Relaxed structures: P21/c XeF4(11-1) on I41/amd ZrSiO4(110)

2 cells of XeF4(11-1) on 3 of ZrSiO4(110), with [101] along [1-1-1]; the film is strained by +3.0% and −3.9% in the plane and +1.2% along its normal. The learned potential PET-MAD placed the film on the substrate, for up to three pairs of terminations. DFT then relaxed up to 6 Å on each side of the interface, with the rest of the substrate held and the rest of the film rigid, and the same atoms of each slab alone.

The interface (80 F, 96 O, 24 Si, 20 Xe and 24 Zr atoms), relaxed in r2SCAN+rVV10:
244
Lattice="5.5484 0 0 -1.398 15.1266 0 0 0 51.2" pbc="T T F"
O 4.196 1.093 6.848
O 4.6 3.938 6.833
O 1.88 6.136 6.848
O 2.284 8.98 6.833
O -0.435 11.178 6.848
O -0.031 14.023 6.833
Si 4.391 2.52 7.636
Si 2.075 7.562 7.636
Si -0.24 12.604 7.636
Zr 0.456 5.04 7.878
Zr 3.689 10.082 7.878
Zr 1.373 15.125 7.878
O 3.038 2.237 8.578
O 0.185 2.816 8.593
O 0.722 7.279 8.578
O 3.418 7.858 8.593
O 3.955 12.321 8.578
O 1.102 12.901 8.593
O 1.321 0.418 9.279
O 1.903 4.628 9.288
O 4.554 5.46 9.279
O -0.412 9.671 9.288
O 2.239 10.502 9.279
O 2.821 14.713 9.288
Si 5.547 0.001 10.135
Zr 1.616 2.522 10.108
Si 3.232 5.043 10.135
Zr -0.699 7.564 10.108
Si 0.916 10.085 10.135
Zr 2.534 12.606 10.108
O 5.413 1.362 10.995
O 3.372 3.679 10.99
O 3.097 6.404 10.995
O 1.057 8.722 10.99
O 0.782 11.446 10.995
O -1.259 13.764 10.99
O 2.636 1.364 11.588
O 0.598 3.677 11.59
O 0.321 6.406 11.588
O 3.831 8.719 11.59
O 3.554 11.449 11.588
O 1.516 13.761 11.59
Si 2.774 0 12.456
Zr 4.391 2.521 12.456
Si 0.459 5.042 12.456
Zr 2.075 7.563 12.456
Si 3.692 10.084 12.456
Zr -0.24 12.605 12.456
O 4.078 0.438 13.317
O 4.703 4.604 13.317
O 1.763 5.481 13.317
O 2.387 9.646 13.317
O -0.552 10.523 13.317
O 0.072 14.688 13.317
O 0.312 2.083 13.93
O 2.921 2.959 13.93
O 3.545 7.125 13.93
O 0.605 8.002 13.93
O 1.23 12.167 13.93
O 3.838 13.044 13.93
Zr 0 0 14.791
Si 1.616 2.521 14.791
Zr 3.233 5.042 14.791
Si -0.699 7.563 14.791
Zr 0.918 10.084 14.791
Si 2.534 12.605 14.791
O 1.762 1.153 15.652
O 1.471 3.889 15.652
O -0.553 6.195 15.652
O 4.704 8.932 15.652
O 2.68 11.237 15.652
O 2.388 13.974 15.652
O 4.537 1.153 16.265
O 4.245 3.889 16.265
O 2.221 6.195 16.265
O 1.929 8.932 16.265
O -0.094 11.237 16.265
O -0.386 13.974 16.265
Zr 2.774 0 17.126
Si 4.391 2.521 17.126
Zr 0.459 5.042 17.126
Si 2.075 7.563 17.126
Zr 3.692 10.084 17.126
Si -0.24 12.605 17.126
O 3.086 2.083 17.988
O 0.147 2.959 17.988
O 0.771 7.125 17.988
O 3.38 8.002 17.988
O 4.004 12.167 17.988
O 1.064 13.044 17.988
O 1.304 0.438 18.6
O 1.929 4.604 18.6
O 4.537 5.481 18.6
O -0.387 9.646 18.6
O 2.222 10.523 18.6
O 2.846 14.688 18.6
Si 0 0 19.462
Zr 1.616 2.521 19.462
Si 3.233 5.042 19.462
Zr -0.699 7.563 19.462
Si 0.918 10.084 19.462
Zr 2.534 12.605 19.462
O 5.411 1.364 20.326
O 3.379 3.673 20.311
O 3.088 6.412 20.329
O 1.074 8.715 20.319
O 0.758 11.452 20.322
O -1.247 13.757 20.322
O 2.652 1.347 20.925
O 0.605 3.695 20.92
O 0.312 6.424 20.923
O 1.547 13.753 20.938
O 3.863 8.706 20.968
O 3.537 11.451 20.956
Zr 4.389 2.53 21.792
Si 0.448 5.055 21.787
Zr 2.062 7.554 21.804
Si 3.698 10.082 21.812
Zr -0.249 12.609 21.805
Si 1.429 15.122 21.804
O 4.685 4.642 22.638
O 2.373 9.608 22.635
O 0.109 14.668 22.646
O 4.099 0.443 22.705
O 1.739 5.524 22.651
O -0.581 10.561 22.705
O 0.292 2.176 23.25
O 2.896 2.973 23.186
O 1.277 12.126 23.183
O 0.524 8.053 23.257
O 3.812 13.139 23.342
O 3.503 7.118 23.386
Zr 0.156 0.112 24.12
Si 1.611 2.578 24.132
Zr 3.215 4.955 24.119
Zr 0.99 10.104 24.13
Si 2.557 12.508 24.12
Si 4.796 7.677 24.166
O 1.742 1.18 24.921
O 2.678 11.134 24.93
O 1.577 3.956 24.958
O 4.672 9.04 25.041
O -0.513 6.316 25.098
O 1.969 13.69 25.165
F 1.847 8.815 25.441
F 4.238 3.936 25.462
F 4.492 1.178 25.562
F 0.089 11.514 25.666
F -1.02 14.08 25.695
F 2.417 6.18 25.774
Xe 0.547 5.882 26.756
Xe 1.2 12.969 26.84
Xe 3.725 9.505 27.012
Xe 3.484 1.926 27.285
F -0.093 8.7 27.44
F 1.785 1.017 27.596
F 5.125 2.914 27.62
F 2.007 10.303 27.557
F 4.453 5.894 27.762
F 2.391 14.062 27.908
F 1.461 5.438 28.432
F 0.264 12.331 28.472
F 2.908 2.97 28.753
F 3.972 9.878 28.878
F 2.092 8.196 29.914
F 2.96 0.599 30.038
F 0.294 0.12 30.473
F -0.484 7.703 30.551
F 1.926 11.416 30.661
F 2.43 4.013 30.884
F 5.128 3.121 31.007
F -0.938 10.752 31.188
Xe 1.033 8.451 31.536
Xe 3.453 12.279 31.535
Xe 1.753 0.865 31.553
Xe 4.123 4.724 31.552
F 3.119 6.337 31.976
F 2.42 13.9 31.976
F 0.168 5.562 32.354
F -0.531 13.125 32.354
F 3.281 1.629 32.526
F 2.582 9.193 32.526
F 0.614 1.099 33.144
F -0.085 8.662 33.144
F 1.998 3.845 33.567
F 1.299 11.408 33.567
F 4.9 3.331 34.196
F 4.201 10.895 34.196
F 1.757 6.963 34.365
F 1.058 14.526 34.365
F 4.352 6.189 34.736
F 3.653 13.752 34.736
Xe 4.03 0.254 35.194
Xe 0.909 4.041 35.195
Xe 3.332 7.817 35.194
Xe 0.21 11.605 35.195
F 3.007 1.886 35.641
F 2.308 9.449 35.641
F 0.056 1.111 36.02
F -0.643 8.674 36.02
F 2.47 4.742 36.191
F 1.771 12.305 36.191
F -0.197 4.212 36.81
F -0.896 11.775 36.81
F 1.187 6.957 37.232
F 0.488 14.52 37.232
F 4.089 6.444 37.861
F 3.39 14.007 37.861
F 1.645 2.512 38.03
F 0.946 10.075 38.03
F 4.24 1.738 38.401
F 3.541 9.301 38.401
Xe 3.216 3.349 38.895
Xe 0.088 7.153 38.868
Xe 2.517 10.912 38.895
Xe -0.611 14.716 38.868
F 2.145 4.937 39.373
F 1.446 12.5 39.373
F 4.82 4.158 39.732
F 4.121 11.721 39.732
F 2.326 0.299 39.902
F 1.627 7.863 39.902
F 4.501 7.344 40.471
F 3.802 14.907 40.471
F 1.278 2.652 41.255
F 0.58 10.216 41.255
F 4.128 2.045 41.718
F 3.429 9.608 41.718
F 0.891 5.816 41.811
F 0.192 13.379 41.811
F 3.55 5.09 42.048
F 2.852 12.654 42.048
Xe 2.473 6.616 42.684
Xe 1.774 14.18 42.684
Xe 0.025 2.9 42.768
Xe -0.673 10.464 42.768
F 2.049 0.547 43.338
F 1.35 8.111 43.338
F 4.059 7.398 43.575
F 3.36 14.962 43.575
F 1.433 3.788 43.845
F 0.734 11.351 43.845
F 4.326 3.108 44.27
F 3.627 10.671 44.27

The strained slab of P21/c XeF4(11-1) alone (80 F and 20 Xe atoms), relaxed in r2SCAN+rVV10:
100
Lattice="5.5484 0 0 -1.398 15.1266 0 0 0 32" pbc="T T F"
F 2.937 4.88 7.007
F 2.242 12.441 7.005
F 0.298 4.411 7.544
F -0.399 11.973 7.539
F 3.271 0.698 7.732
F 2.571 8.266 7.73
F -0.302 7.516 7.89
F -1.003 15.079 7.889
Xe 4.883 1.465 8.543
Xe 1.781 5.221 8.535
Xe 4.184 9.029 8.542
Xe 1.085 12.777 8.533
F 3.85 3.006 9.173
F 3.151 10.569 9.174
F 0.948 2.26 9.335
F 0.25 9.823 9.331
F 3.303 6.022 9.503
F 2.602 13.583 9.503
F 0.605 5.57 10.075
F -0.097 13.125 10.069
F 2.835 0.744 10.749
F 2.136 8.311 10.749
F 0.166 0.268 11.329
F -0.534 7.834 11.33
F 2.538 3.943 11.482
F 1.841 11.506 11.479
F 5.204 3.18 11.839
F 4.506 10.744 11.837
Xe 1.712 0.947 12.338
Xe 4.13 4.752 12.306
Xe 1.012 8.512 12.338
Xe 3.432 12.316 12.306
F 3.1 6.353 12.776
F 2.401 13.916 12.776
F 0.149 5.578 13.155
F -0.55 13.141 13.155
F 3.261 1.645 13.326
F 2.562 9.209 13.326
F 0.595 1.115 13.945
F -0.104 8.678 13.945
F 1.979 3.861 14.367
F 1.28 11.424 14.367
F 4.88 3.347 14.996
F 4.181 10.911 14.996
F 1.737 6.979 15.165
F 1.038 14.542 15.165
F 4.333 6.205 15.536
F 3.634 13.768 15.536
Xe 4.011 0.27 15.994
Xe 0.889 4.057 15.995
Xe 3.312 7.833 15.994
Xe 0.19 11.621 15.995
F 2.988 1.902 16.441
F 2.289 9.465 16.441
F 0.037 1.127 16.82
F -0.662 8.69 16.82
F 2.45 4.758 16.991
F 1.751 12.321 16.991
F -0.216 4.228 17.61
F -0.915 11.791 17.61
F 1.168 6.973 18.032
F 0.469 14.536 18.032
F 4.069 6.46 18.662
F 3.371 14.023 18.662
F 1.625 2.528 18.831
F 0.926 10.091 18.831
F 4.221 1.754 19.201
F 3.522 9.317 19.201
Xe 3.196 3.365 19.695
Xe 0.069 7.169 19.669
Xe 2.497 10.928 19.695
Xe -0.63 14.732 19.669
F 2.126 4.953 20.174
F 1.427 12.516 20.174
F 4.8 4.174 20.532
F 4.101 11.737 20.532
F 2.307 0.315 20.703
F 1.608 7.879 20.703
F 4.481 7.36 21.271
F 3.782 14.923 21.271
F 1.259 2.668 22.055
F 0.56 10.232 22.055
F 4.109 2.061 22.518
F 3.41 9.624 22.518
F 0.872 5.832 22.611
F 0.173 13.395 22.611
F 3.531 5.106 22.848
F 2.832 12.67 22.848
Xe 2.454 6.632 23.484
Xe 1.755 14.195 23.484
Xe 0.006 2.916 23.568
Xe -0.693 10.48 23.568
F 2.029 0.563 24.138
F 1.33 8.127 24.138
F 4.04 7.414 24.375
F 3.341 14.978 24.375
F 1.413 3.804 24.645
F 0.714 11.367 24.645
F 4.307 3.124 25.07
F 3.608 10.688 25.07
